Relaxed structures: C2/m Ti8Se3(001) on Fm-3m Cu(100)

1 cell of Ti8Se3(001) on 7 of Cu(100), with [010] along [001]; the film is strained by +4.1% and −1.8% in the plane and −1.0% along its normal. The learned potential PET-MAD placed the film on the substrate, for up to three pairs of terminations. DFT then relaxed up to 6 Å on each side of the interface, with the rest of the substrate held and the rest of the film rigid, and the same atoms of each slab alone.

The interface (49 Cu, 12 Se and 32 Ti atoms), relaxed in r2SCAN+rVV10:
93
Lattice="2.5239 2.5239 0 -10.0957 7.5718 0 0 0 40.96" pbc="T T F"
Cu -2.524 2.523 6.766
Cu 0 2.523 6.766
Cu 2.524 2.523 6.766
Cu -5.048 5.047 6.766
Cu -2.524 5.047 6.766
Cu -7.572 7.571 6.766
Cu -5.048 7.571 6.766
Cu -1.263 1.261 8.484
Cu 1.261 1.261 8.484
Cu -3.787 3.784 8.484
Cu -1.263 3.784 8.484
Cu -6.311 6.308 8.484
Cu -3.787 6.308 8.484
Cu -6.311 8.832 8.484
Cu 0.001 0.001 10.261
Cu -2.523 2.525 10.261
Cu 0.001 2.525 10.261
Cu -5.047 5.049 10.261
Cu -2.523 5.049 10.261
Cu -7.571 7.573 10.261
Cu -5.047 7.573 10.261
Cu -1.262 1.262 12.015
Cu 1.262 1.262 12.015
Cu -3.786 3.786 12.015
Cu -1.262 3.786 12.015
Cu -6.31 6.31 12.015
Cu -3.786 6.31 12.015
Cu -6.31 8.834 12.015
Cu -5.017 5.017 13.735
Cu -5.06 7.583 13.736
Cu -0.042 0.042 13.806
Cu -2.49 2.491 13.799
Cu -0.013 2.538 13.826
Cu -2.469 4.993 13.773
Cu -7.616 7.615 13.775
Cu -6.32 6.319 15.412
Cu -3.735 6.258 15.414
Cu -3.709 3.708 15.544
Cu -6.362 8.887 15.505
Cu 1.213 1.313 15.625
Cu -1.288 1.289 15.67
Cu -1.231 3.755 15.68
Cu -5.035 5.032 17.045
Cu -5.026 7.549 17.082
Cu -7.53 7.532 17.215
Cu -2.525 5.049 17.349
Cu -0.001 0.004 17.419
Cu -0.01 2.539 17.559
Cu -2.565 2.565 17.581
Ti -6.143 6.137 19.077
Se -3.489 6.008 19.395
Ti -8.556 8.557 19.438
Ti -1.293 1.306 19.53
Ti -1.646 4.181 19.939
Se -5.984 8.504 20.038
Ti -4.604 4.592 21.278
Ti -0.004 2.553 21.598
Ti -7.293 9.825 21.775
Ti -6.951 6.94 21.907
Ti -2.756 2.774 22.18
Se -4.39 6.889 22.48
Se -1.066 1.111 23.506
Ti -2.647 5.184 23.521
Ti -8.613 8.634 24.103
Ti -5.779 8.287 24.183
Ti -5.502 5.455 24.36
Ti -0.824 3.436 24.698
Ti -3.628 3.662 25.566
Se -7.076 9.622 25.998
Ti -3.869 6.4 26.447
Ti -7.036 7.02 26.532
Se -1.902 1.929 26.592
Ti 0.681 1.861 27.149
Ti -1.641 4.175 27.974
Se -4.296 4.299 28.031
Se -5.161 7.653 28.277
Ti -6.947 9.481 28.676
Ti -1.389 1.397 29.08
Ti -3.667 6.187 29.731
Ti -6.891 6.879 30.067
Ti -3.383 3.389 30.308
Ti 1.041 1.486 30.472
Se -0.86 3.391 30.56
Se -4.949 7.468 31.725
Ti -6.801 9.322 31.81
Ti -4.942 4.94 31.965
Ti -1.425 1.431 32.234
Ti -2.087 4.613 32.648
Ti -6.907 6.902 33.298
Ti 1.152 1.374 33.467
Ti -4.128 6.651 34.035
Se -0.549 3.079 34.052
Se -4.094 4.095 34.277

The strained slab of C2/m Ti8Se3(001) alone (12 Se and 32 Ti atoms), relaxed in r2SCAN+rVV10:
44
Lattice="2.5239 2.5239 0 -10.0957 7.5718 0 0 0 28.8" pbc="T T F"
Se -3.393 5.913 6.819
Ti -5.987 5.981 6.967
Ti -1.393 1.41 7.328
Ti -8.663 8.668 7.291
Se -6.006 8.526 7.431
Ti -1.723 4.258 8.002
Ti -4.588 4.581 8.841
Ti 0.018 2.533 9.309
Ti -6.902 6.89 9.422
Ti -7.249 9.782 9.405
Ti -2.742 2.765 9.995
Se -4.371 6.872 10.105
Se -1.011 1.056 11.184
Ti -2.64 5.178 11.177
Ti -8.567 8.588 11.749
Ti -5.747 8.254 11.823
Ti -5.471 5.422 12
Ti -0.792 3.403 12.339
Ti -3.596 3.629 13.206
Se -7.045 9.589 13.638
Ti -3.838 6.367 14.087
Se -1.871 1.896 14.232
Ti -7.004 6.987 14.173
Ti 0.713 1.828 14.79
Ti -1.61 4.143 15.614
Se -4.264 4.266 15.671
Se -5.129 7.62 15.917
Ti -6.916 9.448 16.317
Ti -1.357 1.364 16.72
Ti -3.636 6.154 17.371
Ti -6.859 6.846 17.707
Ti -3.352 3.356 17.949
Ti 1.073 1.453 18.112
Se -0.828 3.358 18.2
Se -4.917 7.436 19.365
Ti -6.769 9.289 19.45
Ti -4.911 4.907 19.605
Ti -1.393 1.398 19.875
Ti -2.055 4.58 20.288
Ti -6.875 6.869 20.938
Ti 1.183 1.341 21.107
Se -0.518 3.046 21.693
Ti -4.096 6.618 21.675
Se -4.063 4.062 21.917

The interface (49 Cu, 12 Se and 32 Ti atoms), relaxed in r2SCAN+rVV10:
93
Lattice="2.5239 2.5239 0 -10.0957 7.5718 0 0 0 40.96" pbc="T T F"
Cu -2.524 2.523 6.817
Cu 0 2.523 6.817
Cu 2.524 2.523 6.817
Cu -5.048 5.047 6.817
Cu -2.524 5.047 6.817
Cu -7.572 7.571 6.817
Cu -5.048 7.571 6.817
Cu -1.263 1.261 8.535
Cu 1.261 1.261 8.535
Cu -3.787 3.784 8.535
Cu -1.263 3.784 8.535
Cu -6.311 6.308 8.535
Cu -3.787 6.308 8.535
Cu -6.311 8.832 8.535
Cu 0.001 0.001 10.313
Cu -2.523 2.525 10.313
Cu 0.001 2.525 10.313
Cu -5.047 5.049 10.313
Cu -2.523 5.049 10.313
Cu -7.571 7.573 10.313
Cu -5.047 7.573 10.313
Cu -1.262 1.262 12.067
Cu 1.262 1.262 12.067
Cu -3.786 3.786 12.067
Cu -1.262 3.786 12.067
Cu -6.31 6.31 12.067
Cu -3.786 6.31 12.067
Cu -6.31 8.834 12.067
Cu -0.009 0.009 13.822
Cu -2.516 2.516 13.833
Cu 0.003 2.522 13.827
Cu -5.034 5.033 13.824
Cu -2.502 5.025 13.83
Cu -7.585 7.585 13.82
Cu -5.052 7.575 13.819
Cu -3.753 6.275 15.549
Cu -1.271 1.271 15.601
Cu 1.242 1.283 15.605
Cu -3.73 3.728 15.628
Cu -1.224 3.749 15.62
Cu -6.327 6.327 15.56
Cu -6.344 8.869 15.594
Cu -5.033 5.031 17.234
Cu -5.057 7.58 17.243
Cu -7.624 7.624 17.324
Cu -0.062 0.062 17.432
Cu 0.017 2.51 17.412
Cu -2.423 4.945 17.38
Cu -2.439 2.439 17.571
Ti -3.793 3.791 19.344
Se -3.878 6.399 19.28
Ti 1.06 1.461 19.555
Se -7.244 7.239 19.615
Ti -0.934 3.452 19.721
Ti -5.735 5.731 21.055
Ti -6.469 8.989 21.301
Ti -0.921 0.916 21.475
Ti -2.868 5.391 21.505
Se -2.798 2.796 21.554
Se -7.026 7.02 22.955
Ti 1.125 1.391 23.088
Ti -4.482 6.999 23.226
Ti -0.917 3.443 23.327
Ti -4.185 4.187 23.671
Ti -6.485 9.002 24.414
Ti -0.925 0.911 24.819
Se -2.717 2.736 25.217
Se -3.574 6.099 25.464
Ti -6.228 6.224 25.521
Ti -8.553 8.537 26.346
Se -5.968 8.466 26.905
Ti -0.84 3.374 26.961
Ti -4.004 3.996 27.046
Se -0.797 0.773 27.498
Ti -4.244 6.732 27.931
Ti -7.05 6.962 28.799
Ti -2.374 4.943 29.134
Ti -2.097 2.107 29.31
Ti 0.727 1.767 29.419
Ti -5.178 5.159 29.961
Se -6.817 9.295 29.963
Se -3.459 3.481 31.016
Ti -5.103 7.597 31.101
Ti -0.606 0.591 31.691
Ti -0.933 3.461 31.693
Ti -7.873 7.839 31.811
Ti -3.239 5.772 32.25
Ti -6.124 6.105 33.123
Se -1.829 1.827 33.731
Ti 0.811 1.7 33.753
Ti -6.418 8.918 33.815
Ti -1.861 4.388 34.128
Se -4.458 4.461 34.258

The strained slab of C2/m Ti8Se3(001) alone (12 Se and 32 Ti atoms), relaxed in r2SCAN+rVV10:
44
Lattice="2.5239 2.5239 0 -10.0957 7.5718 0 0 0 28.8" pbc="T T F"
Se -3.691 6.219 6.84
Ti -3.626 3.639 7.104
Se -7.21 7.198 7.11
Ti 1.201 1.331 7.756
Ti -0.849 3.379 7.828
Ti -5.686 5.684 8.553
Ti -6.329 8.841 8.939
Ti -2.836 5.363 9.163
Ti -1.016 1.014 9.426
Se -2.833 2.838 9.411
Se -6.929 6.92 10.619
Ti -8.79 8.776 10.636
Ti -4.411 6.926 10.874
Ti -0.953 3.481 11.119
Ti -4.153 4.154 11.381
Ti -6.438 8.951 12.091
Ti -0.877 0.861 12.496
Se -2.669 2.686 12.893
Se -3.527 6.049 13.14
Ti -6.18 6.173 13.198
Ti -8.505 8.486 14.023
Ti -0.793 3.323 14.637
Se -5.921 8.415 14.582
Ti -3.956 3.946 14.723
Se -0.75 0.722 15.175
Ti -4.197 6.681 15.608
Ti -7.003 6.911 16.476
Ti -2.326 4.893 16.811
Ti -2.05 2.057 16.987
Ti 0.775 1.716 17.096
Ti -5.13 5.108 17.637
Se -6.769 9.244 17.639
Se -3.411 3.43 18.692
Ti -5.056 7.546 18.778
Ti -0.558 0.54 19.368
Ti -0.885 3.41 19.37
Ti -7.825 7.788 19.488
Ti -3.192 5.721 19.927
Ti -6.076 6.054 20.8
Ti 0.858 1.649 21.43
Se -1.782 1.776 21.408
Ti -6.371 8.867 21.492
Ti -1.813 4.337 21.805
Se -4.41 4.41 21.934

The interface (49 Cu, 12 Se and 32 Ti atoms), relaxed in r2SCAN+rVV10:
93
Lattice="2.5239 2.5239 0 -10.0957 7.5718 0 0 0 40.96" pbc="T T F"
Cu -2.524 2.523 6.587
Cu 0 2.523 6.587
Cu 2.524 2.523 6.587
Cu -5.048 5.047 6.587
Cu -2.524 5.047 6.587
Cu -7.572 7.571 6.587
Cu -5.048 7.571 6.587
Cu -1.263 1.261 8.305
Cu 1.261 1.261 8.305
Cu -3.787 3.784 8.305
Cu -1.263 3.784 8.305
Cu -6.311 6.308 8.305
Cu -3.787 6.308 8.305
Cu -6.311 8.832 8.305
Cu 0.001 0.001 10.083
Cu -2.523 2.525 10.083
Cu 0.001 2.525 10.083
Cu -5.047 5.049 10.083
Cu -2.523 5.049 10.083
Cu -7.571 7.573 10.083
Cu -5.047 7.573 10.083
Cu -1.262 1.262 11.837
Cu 1.262 1.262 11.837
Cu -3.786 3.786 11.837
Cu -1.262 3.786 11.837
Cu -6.31 6.31 11.837
Cu -3.786 6.31 11.837
Cu -6.31 8.834 11.837
Cu -2.569 2.57 13.598
Cu -0.026 2.55 13.575
Cu -5.033 5.034 13.624
Cu -2.556 5.081 13.619
Cu -7.529 7.529 13.587
Cu -4.998 7.521 13.61
Cu -7.566 10.089 13.573
Cu -1.315 1.316 15.278
Cu -8.83 8.831 15.26
Cu -6.234 8.759 15.282
Cu -1.328 3.852 15.352
Cu -3.831 3.831 15.455
Cu -6.219 6.218 15.45
Cu -3.765 6.289 15.495
Cu -0.038 0.039 16.886
Cu -0.046 2.572 16.997
Cu -7.53 7.53 16.954
Cu -2.545 2.543 17.139
Cu -2.518 5.043 17.278
Cu -4.913 7.436 17.385
Cu -5.013 5.013 17.52
Se -6.358 8.883 18.735
Ti 1.152 1.369 18.887
Ti -1.182 3.696 19.196
Ti -3.577 6.101 19.695
Ti -6.481 6.492 19.794
Se -1.191 1.184 19.946
Se -3.54 3.536 20.377
Ti -7.021 9.545 21.055
Ti 0.298 2.213 21.828
Ti -5.108 7.656 22.008
Ti -4.872 4.881 22.165
Ti -2.03 4.546 22.312
Ti -7.947 7.95 22.948
Se -2.025 2.005 22.976
Ti -0.289 0.267 24.046
Se -6.215 6.269 23.961
Ti -3.669 6.225 24.567
Ti -3.369 3.362 24.674
Ti -0.568 3.053 24.852
Ti -5.986 8.606 25.19
Ti -8.79 8.832 26.058
Se -4.666 4.697 26.49
Ti -1.459 1.474 26.939
Ti -2.102 4.618 27.024
Se -7.064 7.099 27.084
Ti -4.48 7.031 27.641
Se 0.638 1.897 28.522
Ti -6.803 9.346 28.466
Se -2.751 2.728 28.769
Ti -4.537 4.555 29.168
Ti -6.54 6.556 29.525
Ti -1.268 1.274 30.278
Ti -1.946 4.467 30.595
Ti -8.549 8.561 30.802
Ti -4.111 6.648 30.949
Se -6.003 8.543 30.973
Se -2.539 2.541 32.315
Ti -4.407 4.416 32.307
Ti 0.014 2.513 32.495
Ti -6.61 6.624 32.668
Ti -7.235 9.767 32.933
Ti -2.116 4.64 33.729
Ti -4.056 6.591 33.931
Se -5.81 8.347 34.485

The strained slab of C2/m Ti8Se3(001) alone (12 Se and 32 Ti atoms), relaxed in r2SCAN+rVV10:
44
Lattice="2.5239 2.5239 0 -10.0957 7.5718 0 0 0 30.24" pbc="T T F"
Se -6.155 8.685 7.039
Ti -8.687 8.688 7.557
Se -1.101 1.095 8.301
Ti -1.146 3.667 8.384
Ti -6.721 6.735 8.735
Ti -3.77 6.301 8.827
Se -3.648 3.646 8.92
Ti -6.989 9.518 9.5
Ti 0.287 2.226 10.323
Ti -5.139 7.692 10.777
Ti -1.985 4.503 10.908
Ti -4.833 4.845 10.906
Ti -7.919 7.928 11.505
Se -1.98 1.961 11.607
Se -6.193 6.247 12.618
Ti -0.267 0.245 12.703
Ti -3.647 6.203 13.224
Ti -3.347 3.34 13.332
Ti -0.546 3.031 13.509
Ti -5.964 8.584 13.848
Ti -8.768 8.81 14.715
Se -4.644 4.675 15.147
Ti -1.437 1.452 15.596
Ti -2.08 4.596 15.682
Se -7.042 7.077 15.741
Ti -4.458 7.009 16.299
Ti -6.781 9.324 17.123
Se 0.66 1.875 17.18
Se -2.729 2.706 17.426
Ti -4.515 4.533 17.826
Ti -6.518 6.534 18.182
Ti -1.246 1.252 18.935
Ti -1.924 4.445 19.252
Ti -8.527 8.539 19.46
Ti -4.089 6.626 19.606
Se -5.981 8.521 19.63
Se -2.517 2.519 20.973
Ti -4.386 4.394 20.965
Ti 0.035 2.491 21.152
Ti -6.588 6.602 21.325
Ti -7.213 9.745 21.591
Ti -2.094 4.618 22.386
Ti -4.034 6.569 22.589
Se -5.788 8.325 23.142
